Relaxed surfaces of WB2 (R-3m)

Miller indices refer to the conventional cell with roughly a = 3.0 Å, c = 65.1 Å. A slab's termination, or an adsorbate's site, needn't be the most stable one. Unless it was free, the lattice is the bulk crystal's, which may come from another functional.

A (0 1 -1 11) slab (48 B and 24 W atoms), relaxed in r2SCAN:
72
Lattice="2.977 0 0 1.4885 23.7127 0 0 0 23.6626" pbc="T T F"
B 1.496 18.087 7.54
B 1.496 21.546 7.522
W 2.985 19.825 7.62
B 1.496 13.73 7.87
B 1.496 10.269 7.953
W 2.985 12.007 8.022
B 2.985 17.53 8.019
B 2.985 22.004 8.189
B 1.497 5.902 8.285
B 1.497 2.326 8.427
W 2.985 4.184 8.436
B 2.985 9.706 8.418
W 1.496 23.695 8.397
B 2.985 14.145 8.623
W 1.496 15.912 8.656
B 2.985 6.299 9.07
W 1.496 8.094 9.062
B 2.985 2.09 9.352
B 2.985 20.565 9.7
B 1.496 1.098 9.791
W 1.497 18.794 9.863
B 2.985 17.02 9.981
B 2.985 12.795 10.091
W 1.497 11.001 10.278
B 2.985 9.22 10.38
B 2.985 4.992 10.522
W 2.985 22.691 10.593
W 1.497 3.198 10.733
B 1.496 20.852 10.714
B 1.496 16.66 10.796
W 2.985 14.854 10.987
B 1.496 13.042 11.146
B 1.497 8.859 11.199
W 2.985 7.051 11.391
B 1.496 1.016 11.592
B 1.496 5.241 11.573
B 0.008 0.079 12.033
B 1.496 19.566 12.053
W 2.985 17.756 12.235
B 1.496 15.949 12.427
B 1.496 11.765 12.479
W 2.985 9.953 12.639
B 1.496 8.148 12.83
B 1.496 3.956 12.912
W 1.496 21.61 12.893
W 2.985 2.116 13.033
B 2.985 19.816 13.104
B 2.985 15.588 13.246
W 1.496 13.806 13.347
B 2.985 12.013 13.535
B 2.985 7.787 13.644
W 1.496 6.014 13.762
B 1.497 23.709 13.835
B 2.985 4.242 13.925
B 2.985 22.718 14.273
W 1.496 16.714 14.564
B 2.985 18.509 14.556
W 1.496 8.896 14.97
B 2.985 10.663 15.003
W 1.497 1.112 15.229
B 2.985 15.102 15.208
W 2.985 20.624 15.19
B 1.496 22.482 15.199
B 1.496 18.905 15.34
B 2.985 2.804 15.437
B 2.985 7.277 15.607
W 2.985 12.8 15.604
B 1.496 14.539 15.673
B 1.496 11.077 15.755
W 2.985 4.983 16.005
B 1.497 3.261 16.103
B 1.497 6.721 16.086

A (0 1 -1 11) slab with H2O added as an adsorbate (96 B, 2 H, 1 O and 48 W atoms), relaxed in r2SCAN with the first 88 atoms held:
147
Lattice="5.9541 0 0 1.4885 23.7127 0 0 0 23.6626" pbc="T T F"
B 1.496 18.087 6.29
B 4.473 18.087 6.29
B 1.496 21.546 6.272
B 4.473 21.546 6.272
W 2.985 19.825 6.37
W 5.962 19.825 6.37
B 1.496 13.73 6.62
B 4.473 13.73 6.62
B 1.496 10.269 6.703
B 4.473 10.269 6.703
W 2.985 12.007 6.772
W 5.962 12.007 6.772
B 2.985 17.53 6.769
B 5.962 17.53 6.769
B 2.985 22.004 6.939
B 5.962 22.004 6.939
B 1.497 5.902 7.035
B 4.474 5.902 7.035
W 1.496 23.695 7.147
W 4.473 23.695 7.147
B 1.497 2.326 7.177
B 4.474 2.326 7.177
W 2.985 4.184 7.186
W 5.962 4.184 7.186
B 2.985 9.706 7.168
B 5.962 9.706 7.168
B 2.985 14.145 7.373
B 5.962 14.145 7.373
W 1.496 15.912 7.406
W 4.473 15.912 7.406
B 2.985 6.299 7.82
B 5.962 6.299 7.82
W 1.496 8.094 7.812
W 4.473 8.094 7.812
B 2.985 2.09 8.102
B 5.962 2.09 8.102
B 1.496 1.098 8.541
B 4.473 1.098 8.541
B 2.985 20.565 8.45
B 5.962 20.565 8.45
W 1.497 18.794 8.613
W 4.474 18.794 8.613
B 2.985 17.02 8.731
B 5.962 17.02 8.731
B 2.985 12.795 8.841
B 5.962 12.795 8.841
W 1.497 11.001 9.028
W 4.474 11.001 9.028
B 2.985 9.22 9.13
B 5.962 9.22 9.13
B 2.985 4.992 9.272
B 5.962 4.992 9.272
W 2.985 22.691 9.343
W 5.962 22.691 9.343
W 1.497 3.198 9.483
W 4.474 3.198 9.483
B 1.496 16.66 9.546
B 4.473 16.66 9.546
B 1.496 20.852 9.464
B 4.473 20.852 9.464
W 2.985 14.854 9.737
W 5.962 14.854 9.737
B 1.497 8.859 9.949
B 4.474 8.859 9.949
B 1.496 13.042 9.896
B 4.474 13.042 9.896
W 2.985 7.051 10.141
W 5.962 7.051 10.141
B 1.496 1.016 10.342
B 4.473 1.016 10.342
B 1.496 5.241 10.323
B 4.474 5.241 10.323
B 0.008 0.079 10.783
B 2.985 0.079 10.783
B 1.496 19.566 10.803
B 4.473 19.566 10.803
W 2.985 17.756 10.985
W 5.962 17.756 10.985
B 1.496 11.765 11.229
B 4.473 11.765 11.229
B 1.496 15.949 11.177
B 4.473 15.949 11.177
W 2.985 9.953 11.389
W 5.962 9.953 11.389
B 1.496 8.148 11.58
B 4.473 8.148 11.58
B 1.496 3.956 11.662
B 4.474 3.956 11.662
W 1.497 21.612 11.645
W 4.475 21.612 11.646
W 2.986 2.12 11.782
W 5.959 2.119 11.785
B 2.985 19.813 11.857
B 5.963 19.815 11.853
B 2.985 15.592 11.99
B 5.962 15.576 11.988
W 1.496 13.808 12.1
W 4.474 13.808 12.1
B 2.985 12.002 12.287
B 5.962 12.016 12.289
B 2.984 7.793 12.394
B 5.963 7.779 12.385
W 1.501 6.009 12.519
W 4.468 6.019 12.509
B 0 0.003 12.585
B 3.001 0.006 12.582
B 2.985 4.226 12.679
B 5.961 4.239 12.683
B 2.987 22.723 13.017
B 5.964 22.712 13.005
W 1.482 16.7 13.322
W 4.488 16.7 13.322
B 2.985 18.493 13.307
B 5.963 18.508 13.304
W 1.476 8.882 13.73
W 4.494 8.883 13.728
B 2.985 10.643 13.743
B 5.962 10.672 13.755
B 2.985 15.026 13.805
W 2.988 20.623 13.944
W 5.962 20.615 13.94
B 1.494 22.478 13.948
W 4.475 1.05 14.031
W 1.501 1.12 13.968
B 4.48 22.498 13.96
B 5.972 2.816 14.149
B 1.495 18.905 14.091
B 4.477 18.903 14.091
B 2.978 2.802 14.153
B 2.987 7.215 14.218
B 5.962 15.223 14.289
W 2.985 12.777 14.356
W 5.962 12.821 14.358
B 1.498 14.543 14.419
B 4.472 14.543 14.419
B 1.495 11.079 14.503
B 4.475 11.075 14.504
B 5.96 7.405 14.716
B 4.476 3.325 14.767
W 2.983 4.972 14.756
W 5.963 5.007 14.763
B 1.499 6.734 14.829
B 4.471 6.724 14.842
B 1.496 3.235 14.888
O 4.555 0.795 16.305
H 6.129 23.564 16.496
H 5.379 1.206 16.604

A (0 1 -1 11) slab (96 B and 48 W atoms), relaxed in r2SCAN with the first 88 atoms held:
144
Lattice="5.9541 0 0 1.4885 23.7127 0 0 0 23.6626" pbc="T T F"
B 1.496 18.087 6.29
B 4.473 18.087 6.29
B 1.496 21.546 6.272
B 4.473 21.546 6.272
W 2.985 19.825 6.37
W 5.962 19.825 6.37
B 1.496 13.73 6.62
B 4.473 13.73 6.62
B 1.496 10.269 6.703
B 4.473 10.269 6.703
W 2.985 12.007 6.772
W 5.962 12.007 6.772
B 2.985 17.53 6.769
B 5.962 17.53 6.769
B 2.985 22.004 6.939
B 5.962 22.004 6.939
B 1.497 5.902 7.035
B 4.474 5.902 7.035
W 1.496 23.695 7.147
W 4.473 23.695 7.147
B 1.497 2.326 7.177
B 4.474 2.326 7.177
W 2.985 4.184 7.186
W 5.962 4.184 7.186
B 2.985 9.706 7.168
B 5.962 9.706 7.168
B 2.985 14.145 7.373
B 5.962 14.145 7.373
W 1.496 15.912 7.406
W 4.473 15.912 7.406
B 2.985 6.299 7.82
B 5.962 6.299 7.82
W 1.496 8.094 7.812
W 4.473 8.094 7.812
B 2.985 2.09 8.102
B 5.962 2.09 8.102
B 1.496 1.098 8.541
B 4.473 1.098 8.541
B 2.985 20.565 8.45
B 5.962 20.565 8.45
W 1.497 18.794 8.613
W 4.474 18.794 8.613
B 2.985 17.02 8.731
B 5.962 17.02 8.731
B 2.985 12.795 8.841
B 5.962 12.795 8.841
W 1.497 11.001 9.028
W 4.474 11.001 9.028
B 2.985 9.22 9.13
B 5.962 9.22 9.13
B 2.985 4.992 9.272
B 5.962 4.992 9.272
W 2.985 22.691 9.343
W 5.962 22.691 9.343
W 1.497 3.198 9.483
W 4.474 3.198 9.483
B 1.496 16.66 9.546
B 4.473 16.66 9.546
B 1.496 20.852 9.464
B 4.473 20.852 9.464
W 2.985 14.854 9.737
W 5.962 14.854 9.737
B 1.497 8.859 9.949
B 4.474 8.859 9.949
B 1.496 13.042 9.896
B 4.474 13.042 9.896
W 2.985 7.051 10.141
W 5.962 7.051 10.141
B 1.496 1.016 10.342
B 4.473 1.016 10.342
B 1.496 5.241 10.323
B 4.474 5.241 10.323
B 0.008 0.079 10.783
B 2.985 0.079 10.783
B 1.496 19.566 10.803
B 4.473 19.566 10.803
W 2.985 17.756 10.985
W 5.962 17.756 10.985
B 1.496 11.765 11.229
B 4.473 11.765 11.229
B 1.496 15.949 11.177
B 4.473 15.949 11.177
W 2.985 9.953 11.389
W 5.962 9.953 11.389
B 1.496 8.148 11.58
B 4.473 8.148 11.58
B 1.496 3.956 11.662
B 4.474 3.956 11.662
W 1.496 21.608 11.645
W 4.474 21.609 11.645
W 2.985 2.117 11.782
W 5.962 2.116 11.785
B 2.985 19.813 11.855
B 5.962 19.813 11.854
B 2.985 15.593 11.991
B 5.962 15.577 11.988
W 1.497 13.807 12.099
W 4.472 13.807 12.099
B 2.985 12.003 12.286
B 5.962 12.017 12.289
B 2.985 7.794 12.394
B 5.962 7.782 12.384
W 1.501 6.016 12.513
W 4.469 6.016 12.512
B 1.496 23.705 12.587
B 4.474 23.706 12.587
B 2.985 4.239 12.674
B 5.962 4.253 12.679
B 2.984 22.715 13.027
B 5.961 22.721 13.028
W 1.481 16.697 13.321
W 4.489 16.698 13.321
B 2.984 18.491 13.308
B 5.962 18.507 13.31
W 1.477 8.885 13.727
W 4.493 8.884 13.727
B 2.985 10.643 13.745
B 5.962 10.672 13.758
B 2.985 15.028 13.805
W 2.984 20.614 13.942
W 5.961 20.623 13.938
B 1.495 22.469 13.945
B 4.474 22.469 13.945
W 1.494 1.123 13.977
W 4.473 1.125 13.975
B 1.494 18.902 14.092
B 4.476 18.902 14.091
B 2.984 2.803 14.185
B 5.961 2.813 14.196
B 2.985 7.218 14.218
B 5.961 15.225 14.299
W 2.984 12.779 14.356
W 5.962 12.823 14.359
B 1.498 14.544 14.419
B 4.471 14.543 14.419
B 1.495 11.08 14.504
B 4.475 11.08 14.503
B 5.962 7.401 14.698
W 2.985 4.974 14.755
W 5.962 5.008 14.763
B 1.499 6.727 14.833
B 4.47 6.728 14.833
B 1.496 3.27 14.852
B 4.473 3.271 14.851

A (0 1 -1 11) slab with NH3 added as an adsorbate (96 B, 3 H, 1 N and 48 W atoms), relaxed in r2SCAN with the first 88 atoms held:
148
Lattice="5.9541 0 0 1.4885 23.7127 0 0 0 23.6626" pbc="T T F"
B 1.496 18.087 6.29
B 4.473 18.087 6.29
B 1.496 21.546 6.272
B 4.473 21.546 6.272
W 2.985 19.825 6.37
W 5.962 19.825 6.37
B 1.496 13.73 6.62
B 4.473 13.73 6.62
B 1.496 10.269 6.703
B 4.473 10.269 6.703
W 2.985 12.007 6.772
W 5.962 12.007 6.772
B 2.985 17.53 6.769
B 5.962 17.53 6.769
B 2.985 22.004 6.939
B 5.962 22.004 6.939
B 1.497 5.902 7.035
B 4.474 5.902 7.035
W 1.496 23.695 7.147
W 4.473 23.695 7.147
B 1.497 2.326 7.177
B 4.474 2.326 7.177
W 2.985 4.184 7.186
W 5.962 4.184 7.186
B 2.985 9.706 7.168
B 5.962 9.706 7.168
B 2.985 14.145 7.373
B 5.962 14.145 7.373
W 1.496 15.912 7.406
W 4.473 15.912 7.406
B 2.985 6.299 7.82
B 5.962 6.299 7.82
W 1.496 8.094 7.812
W 4.473 8.094 7.812
B 2.985 2.09 8.102
B 5.962 2.09 8.102
B 1.496 1.098 8.541
B 4.473 1.098 8.541
B 2.985 20.565 8.45
B 5.962 20.565 8.45
W 1.497 18.794 8.613
W 4.474 18.794 8.613
B 2.985 17.02 8.731
B 5.962 17.02 8.731
B 2.985 12.795 8.841
B 5.962 12.795 8.841
W 1.497 11.001 9.028
W 4.474 11.001 9.028
B 2.985 9.22 9.13
B 5.962 9.22 9.13
B 2.985 4.992 9.272
B 5.962 4.992 9.272
W 2.985 22.691 9.343
W 5.962 22.691 9.343
W 1.497 3.198 9.483
W 4.474 3.198 9.483
B 1.496 16.66 9.546
B 4.473 16.66 9.546
B 1.496 20.852 9.464
B 4.473 20.852 9.464
W 2.985 14.854 9.737
W 5.962 14.854 9.737
B 1.497 8.859 9.949
B 4.474 8.859 9.949
B 1.496 13.042 9.896
B 4.474 13.042 9.896
W 2.985 7.051 10.141
W 5.962 7.051 10.141
B 1.496 1.016 10.342
B 4.473 1.016 10.342
B 1.496 5.241 10.323
B 4.474 5.241 10.323
B 0.008 0.079 10.783
B 2.985 0.079 10.783
B 1.496 19.566 10.803
B 4.473 19.566 10.803
W 2.985 17.756 10.985
W 5.962 17.756 10.985
B 1.496 11.765 11.229
B 4.473 11.765 11.229
B 1.496 15.949 11.177
B 4.473 15.949 11.177
W 2.985 9.953 11.389
W 5.962 9.953 11.389
B 1.496 8.148 11.58
B 4.473 8.148 11.58
B 1.496 3.956 11.662
B 4.474 3.956 11.662
W 1.496 21.613 11.646
W 4.473 21.612 11.646
W 2.984 2.121 11.782
W 5.965 2.122 11.78
B 2.985 19.815 11.854
B 5.962 19.814 11.857
B 2.985 15.577 11.987
B 5.962 15.592 11.99
W 1.497 13.808 12.1
W 4.473 13.808 12.1
B 2.985 12.016 12.289
B 5.962 12.003 12.287
B 2.987 7.778 12.385
B 5.961 7.792 12.394
W 1.492 6.019 12.509
W 4.478 6.008 12.522
B 0.019 0.006 12.587
B 2.974 0.004 12.585
B 2.985 4.233 12.686
B 5.961 4.22 12.681
B 2.985 22.716 13.002
B 5.961 22.727 13.018
W 1.51 16.702 13.322
W 4.46 16.701 13.322
B 2.985 18.508 13.303
B 5.961 18.493 13.307
W 1.517 8.882 13.728
W 4.454 8.881 13.731
B 5.962 10.643 13.743
B 2.985 10.672 13.754
B 5.962 15.027 13.805
W 2.985 20.616 13.942
W 5.961 20.626 13.942
W 1.5 1.042 14.045
W 4.47 1.124 13.972
B 1.499 22.486 13.957
B 4.47 22.489 13.959
B 2.998 2.825 14.128
B 5.95 2.81 14.126
B 1.498 18.905 14.091
B 4.471 18.906 14.091
B 5.965 7.214 14.22
B 2.985 15.222 14.285
W 2.985 12.82 14.358
W 5.962 12.778 14.356
B 1.494 14.544 14.419
B 4.475 14.544 14.418
B 1.498 11.073 14.505
B 4.472 11.077 14.503
B 1.499 3.328 14.746
B 2.984 7.403 14.715
W 2.987 5.007 14.765
W 5.96 4.971 14.757
B 1.494 6.722 14.845
B 4.476 6.733 14.83
B 4.475 3.213 14.909
N 1.497 0.922 16.3
H 2.983 23.667 16.602
H 0.671 1.376 16.68
H 2.322 1.373 16.687

A (0 1 -1 11) slab with NH3 added as an adsorbate (96 B, 3 H, 1 N and 48 W atoms), relaxed in r2SCAN with the first 88 atoms held:
148
Lattice="5.9541 0 0 1.4885 23.7127 0 0 0 23.6626" pbc="T T F"
B 1.496 18.087 6.29
B 4.473 18.087 6.29
B 1.496 21.546 6.272
B 4.473 21.546 6.272
W 2.985 19.825 6.37
W 5.962 19.825 6.37
B 1.496 13.73 6.62
B 4.473 13.73 6.62
B 1.496 10.269 6.703
B 4.473 10.269 6.703
W 2.985 12.007 6.772
W 5.962 12.007 6.772
B 2.985 17.53 6.769
B 5.962 17.53 6.769
B 2.985 22.004 6.939
B 5.962 22.004 6.939
B 1.497 5.902 7.035
B 4.474 5.902 7.035
W 1.496 23.695 7.147
W 4.473 23.695 7.147
B 1.497 2.326 7.177
B 4.474 2.326 7.177
W 2.985 4.184 7.186
W 5.962 4.184 7.186
B 2.985 9.706 7.168
B 5.962 9.706 7.168
B 2.985 14.145 7.373
B 5.962 14.145 7.373
W 1.496 15.912 7.406
W 4.473 15.912 7.406
B 2.985 6.299 7.82
B 5.962 6.299 7.82
W 1.496 8.094 7.812
W 4.473 8.094 7.812
B 2.985 2.09 8.102
B 5.962 2.09 8.102
B 1.496 1.098 8.541
B 4.473 1.098 8.541
B 2.985 20.565 8.45
B 5.962 20.565 8.45
W 1.497 18.794 8.613
W 4.474 18.794 8.613
B 2.985 17.02 8.731
B 5.962 17.02 8.731
B 2.985 12.795 8.841
B 5.962 12.795 8.841
W 1.497 11.001 9.028
W 4.474 11.001 9.028
B 2.985 9.22 9.13
B 5.962 9.22 9.13
B 2.985 4.992 9.272
B 5.962 4.992 9.272
W 2.985 22.691 9.343
W 5.962 22.691 9.343
W 1.497 3.198 9.483
W 4.474 3.198 9.483
B 1.496 16.66 9.546
B 4.473 16.66 9.546
B 1.496 20.852 9.464
B 4.473 20.852 9.464
W 2.985 14.854 9.737
W 5.962 14.854 9.737
B 1.497 8.859 9.949
B 4.474 8.859 9.949
B 1.496 13.042 9.896
B 4.474 13.042 9.896
W 2.985 7.051 10.141
W 5.962 7.051 10.141
B 1.496 1.016 10.342
B 4.473 1.016 10.342
B 1.496 5.241 10.323
B 4.474 5.241 10.323
B 0.008 0.079 10.783
B 2.985 0.079 10.783
B 1.496 19.566 10.803
B 4.473 19.566 10.803
W 2.985 17.756 10.985
W 5.962 17.756 10.985
B 1.496 11.765 11.229
B 4.473 11.765 11.229
B 1.496 15.949 11.177
B 4.473 15.949 11.177
W 2.985 9.953 11.389
W 5.962 9.953 11.389
B 1.496 8.148 11.58
B 4.473 8.148 11.58
B 1.496 3.956 11.662
B 4.474 3.956 11.662
W 1.495 21.613 11.641
W 4.473 21.606 11.66
W 2.985 2.119 11.781
W 5.962 2.12 11.778
B 2.976 19.806 11.875
B 5.97 19.808 11.875
B 2.988 15.589 11.984
B 5.959 15.568 11.975
W 1.498 13.802 12.096
W 4.47 13.809 12.098
B 2.985 12.001 12.285
B 5.962 12.015 12.29
B 2.985 7.782 12.388
B 5.962 7.794 12.393
W 1.495 6.016 12.511
W 4.475 6.016 12.511
B 0.008 0.001 12.591
B 2.985 0.009 12.57
B 5.962 4.238 12.676
B 2.985 4.257 12.677
B 2.984 22.735 13.026
B 5.963 22.738 13.025
W 1.474 16.647 13.296
W 4.497 16.685 13.335
B 2.968 18.502 13.333
B 5.982 18.522 13.334
W 1.507 8.889 13.725
W 4.464 8.888 13.723
B 2.985 10.659 13.744
B 5.963 10.659 13.751
B 2.989 15.019 13.796
W 3.022 20.645 13.918
W 5.923 20.655 13.922
B 1.496 22.454 13.936
W 1.508 1.134 13.972
W 4.462 1.135 13.971
B 4.474 22.537 13.953
B 4.475 18.92 14.116
B 2.985 2.817 14.211
B 5.962 2.813 14.17
B 5.963 7.226 14.233
B 5.963 15.227 14.326
B 1.496 18.864 14.286
W 2.986 12.78 14.358
W 5.962 12.812 14.363
B 1.498 14.543 14.411
B 4.474 14.537 14.42
B 1.498 11.078 14.506
B 4.473 11.08 14.504
B 2.986 7.385 14.636
W 2.986 5.006 14.762
W 5.962 4.979 14.756
B 1.493 6.727 14.834
B 4.478 6.726 14.834
B 1.492 3.268 14.858
B 4.478 3.269 14.859
N 1.502 18.379 15.85
H 2.34 17.824 16.035
H 6.637 17.796 16.034
H 1.49 19.162 16.502
